Relaxed structures: amorphous Sn51Ge29W20 oxide

A learned potential made each cell by melting and quenching, and DFT then relaxed it at 0 K.

A cell of the glass, with its volume free (Ge9O68Sn16W6), relaxed in r2SCAN+rVV10:
99
Lattice="10.7957 0 0 0 10.7957 0 0 0 10.7957" pbc="T T T"
Sn 8.252 5.01 0.003
O 4.75 8.239 0.01
Sn 3.652 1.874 0.122
Ge 3.769 6.83 0.154
O 9.753 0.98 0.419
W 0.873 4.128 0.404
O 2.655 3.526 0.492
O 2.155 7.387 0.58
O 6.926 9.491 0.666
O 7.382 1.364 0.867
O 9.907 4.457 0.918
O 7.51 6.821 0.881
Sn 4.99 9.872 1.03
Ge 0.621 0.857 1.201
O 4.415 5.702 1.296
Sn 8.575 10.429 1.418
O 2.395 0.788 1.493
O 7.162 4.326 1.528
O 4.909 1.09 1.561
O 0.529 2.543 1.921
Ge 1.208 6.917 1.96
O 10.209 7.024 1.998
O 1.406 5.146 2.172
O 10.733 10.323 2.22
W 6.967 2.394 2.263
Sn 6.113 6.011 2.284
O 5.346 3.233 2.56
O 5.586 7.938 2.791
O 8.662 2.784 2.927
O 4.147 9.88 2.908
O 1.749 7.988 3.201
O 8.314 9.757 3.231
Sn 3.473 0.985 3.309
O 2.852 2.973 3.544
Ge 9.475 6.447 3.51
O 6.899 1.199 3.59
Sn 0.992 3.673 3.588
O 7.744 6.287 3.645
Sn 0.574 9.39 3.932
O 10.017 4.832 4.057
O 5.252 5.479 4.066
O 1.857 0.188 4.335
Sn 4.763 3.512 4.434
W 5.065 8.758 4.382
O 9.991 7.811 4.527
O 4.576 1.584 4.84
O 10.784 2.383 4.808
Sn 8.869 3.166 4.865
O 5.95 10.165 5.02
Sn 7.934 10.657 4.969
O 6.963 3.891 5.072
O 1.632 4.868 5.131
O 3.45 8.621 5.142
O 10.175 10.462 5.279
O 5.996 7.628 5.407
Sn 6.803 5.845 5.562
O 0.933 8.676 5.932
Sn 0.962 0.954 6.004
O 8.182 1.57 6.033
O 4.082 4.311 6.09
O 8.199 9.017 6.156
O 8.561 6.422 6.477
W 9.886 8.349 6.523
O 2.025 2.6 6.703
W 2.432 4.742 6.731
O 9.121 3.733 6.786
Sn 2.66 8.547 7.04
O 2.596 6.477 7.052
O 2.254 10.627 7.255
O 5.808 5.827 7.409
O 10.678 6.989 7.474
O 4.6 8.603 7.554
O 0.017 1.389 7.822
Ge 8.138 2.569 7.816
O 6.408 3.187 7.753
O 0.779 4.374 7.832
O 10.062 9.48 7.931
Sn 9.621 5.385 7.973
Ge 1.249 2.625 8.377
O 3.434 4.121 8.411
Ge 5.407 7.34 8.367
O 8.215 1.104 8.755
W 5.274 4.203 8.795
O 6.887 8.094 8.928
O 2.249 8.765 8.98
O 2.592 1.645 9.133
O 8.755 3.875 9.128
Ge 2.43 10.518 9.152
Sn 9.886 0.146 9.298
O 4.268 6.262 9.316
O 8.952 6.514 9.623
O 6.431 5.11 9.832
O 0.429 2.806 9.967
O 5.128 2.911 10.046
O 1.052 5.466 10.133
O 3.934 10.735 10.204
O 0.941 10.767 10.228
Ge 7.851 8.016 10.378
O 9.163 9.267 10.527

A cell of the glass, with its volume free (Ge9O68Sn16W6), relaxed in r2SCAN+rVV10:
99
Lattice="11.2574 0 0 0 11.2574 0 0 0 11.2574" pbc="T T T"
Sn 7.335 0.13 0.183
O 11.206 2.703 0.362
O 9.305 0.321 0.48
O 10.202 5.222 0.482
O 4.025 2.942 0.669
Sn 5.784 8.586 0.699
Ge 10.23 10.122 0.681
Sn 1.98 3.116 0.79
W 5.75 3.303 0.904
O 3.557 10.726 0.882
W 9.729 3.569 0.983
O 0.673 10.538 0.976
O 6.593 1.681 1.142
O 7.095 7.199 1.088
O 7.873 4.029 1.564
O 1.706 5.036 1.563
O 6.271 10.352 1.63
O 0.324 7.006 1.792
O 9.41 9.294 1.942
O 5.517 4.695 2.043
O 4.461 8.075 2.227
O 1.847 2.042 2.371
Sn 7.229 5.767 2.401
O 10.28 3.29 2.7
Sn 10.055 7.785 2.955
W 1.42 5.963 3.206
O 4.904 1.78 3.272
O 8.85 6.335 3.353
Sn 5.718 11.114 3.385
O 10.861 0.541 3.518
O 3.028 6.501 3.628
Sn 0.523 2.355 3.839
O 5.962 6.289 3.946
W 4.86 7.695 3.982
O 1.123 4.469 4.086
O 5.962 9.053 4.08
O 7.527 11.174 4.123
O 0.303 7.167 4.2
O 4.042 10.912 4.445
Ge 3.69 1.401 4.551
O 9.991 9.14 4.583
Ge 10.404 10.897 4.887
O 2.083 1.796 4.99
O 7.385 2.331 5.086
O 10.773 2.437 5.542
O 3.932 7.912 5.563
Ge 7.672 0.709 5.686
O 7.835 4.856 5.767
O 0.566 10.318 5.873
O 4.592 2.107 5.99
O 9.286 0.14 6.138
Sn 6.251 3.545 6.078
O 6.889 7.389 6.122
Sn 11.122 8.263 6.075
O 1.138 6.913 6.61
O 5.103 4.99 6.769
W 7.985 6.311 6.849
O 9.532 7.318 6.8
O 6.501 0.218 6.913
Ge 10.283 3.204 6.973
O 10.263 4.945 7.074
O 3.122 10.091 7.051
Ge 3.996 8.601 7.211
O 1.711 4.461 7.498
O 8.802 2.477 7.564
Ge 0.523 5.716 7.715
O 5.596 8.757 7.825
Sn 1.409 10.73 7.759
O 2.357 1.234 7.903
Sn 4.672 1.482 7.924
O 6.245 2.871 7.993
O 0.106 9.069 8.003
O 8.449 9.411 8.182
O 3.128 7.489 8.255
O 7.251 5.767 8.427
O 11.14 2.673 8.543
Sn 6.639 10.241 8.58
Sn 5.413 4.635 8.747
Sn 1.899 3.008 8.793
O 3.896 3.097 8.923
Ge 9.965 9.645 8.935
O 10.674 0.066 8.971
O 5.058 0.115 9.246
Sn 9.42 1.672 9.274
O 0.021 6.281 9.289
O 7.742 0.594 9.52
O 2.077 10.136 9.692
Ge 3.569 7.252 9.931
O 4.481 5.774 10.044
O 1.719 4.249 10.413
O 4.507 8.589 10.514
O 6.215 3.878 10.574
O 10.207 9.03 10.563
O 6.968 9.61 10.579
O 2.081 1.503 10.673
O 8.825 2.787 10.789
O 2.2 7.299 11.006
Sn 0.745 6.016 11.115
W 2.139 11.027 11.224

A cell of the glass, with its volume free (Ge9O68Sn16W6), relaxed in r2SCAN+rVV10:
99
Lattice="10.9603 0 0 0 10.9603 0 0 0 10.9603" pbc="T T T"
O 3.812 6.667 0.114
O 7.792 3.463 0.181
O 4.117 9.801 0.245
O 9.151 5.935 0.323
W 10.007 8.057 0.309
Sn 4.436 3.156 0.424
Ge 3.142 8.293 0.436
O 6.373 6.601 0.567
O 8.318 9.042 0.797
O 2.195 0.46 0.934
O 5.801 1.797 0.904
Ge 7.689 1.88 1.017
Sn 7.496 5.08 1.178
O 0.324 4.366 1.382
O 1.785 8.225 1.593
Sn 5.562 10.681 1.568
O 5.468 4.337 1.722
Sn 4.719 6.209 1.855
O 3.095 2.816 2.072
O 10.014 8.059 2.165
O 4.124 8.185 2.193
O 7.35 0.523 2.3
O 8.806 2.441 2.407
W 2.281 1.203 2.466
O 0.584 1.766 2.706
O 4.286 0.686 2.816
O 8.689 4.974 2.805
Sn 8.521 9.322 2.793
O 3.006 5.863 2.87
O 6.438 9.21 2.871
Sn 10.457 3.542 2.967
W 2.469 8.497 3.333
O 6.085 6.11 3.36
O 2.156 10.237 3.397
O 9.351 10.696 3.868
Sn 8.295 1.405 4.131
O 1.272 3.836 4.134
Ge 2.81 4.682 4.117
O 8.15 7.671 4.066
Ge 8.777 6.038 4.232
O 1.226 7.756 4.338
Sn 6.037 7.888 4.347
O 6.548 2.579 4.411
O 10.477 5.761 4.411
O 4.303 3.788 4.501
Sn 4.637 1.677 4.624
O 3.923 8.219 4.594
O 2.601 1.642 4.695
O 9.951 2.576 4.744
O 5.146 10.67 4.944
Sn 6.08 4.617 5.191
O 7.941 5.15 5.458
O 2.625 5.651 5.608
Sn 0.886 2.347 5.678
O 5.469 6.504 5.764
O 7.607 0.544 5.946
Sn 0.698 6.322 5.905
O 6.798 8.868 5.963
O 0.546 0.464 6.222
O 9.609 9.44 6.314
W 6.175 10.487 6.432
Sn 3.822 7.353 6.523
O 5.116 1.423 6.646
O 0.401 4.136 6.621
O 1.938 7.781 6.862
O 5.645 4.069 7.045
O 4.418 9.201 7.146
W 10.397 10.499 7.399
O 10.636 6.649 7.551
Ge 5.858 2.558 7.826
O 2.007 2.686 7.816
O 10.162 1.455 8.093
O 4.35 6.518 8.249
Ge 1.023 4.166 8.288
O 6.09 10.624 8.285
O 7.495 2.365 8.367
O 0.448 9.436 8.385
O 8.684 10.54 8.602
O 1.975 5.543 8.666
Sn 1.139 7.455 8.699
O 2.925 0.187 8.785
O 7.075 5.964 8.848
Ge 3.029 1.872 9.034
Ge 8.719 1.353 9.07
Sn 4.309 9.755 9.086
O 4.793 2.207 9.18
O 10.748 3.959 9.548
W 5.56 6.276 9.563
O 5.783 8.291 9.561
O 9.006 8.062 9.673
O 2.649 8.472 9.654
Sn 7.509 9.35 9.847
O 5.096 4.596 10.115
O 2.682 2.816 10.458
O 0.407 6.731 10.555
O 8.798 1.123 10.799
O 6.439 10.682 10.753
Ge 10.641 5.072 10.897
O 0.074 9.377 10.935
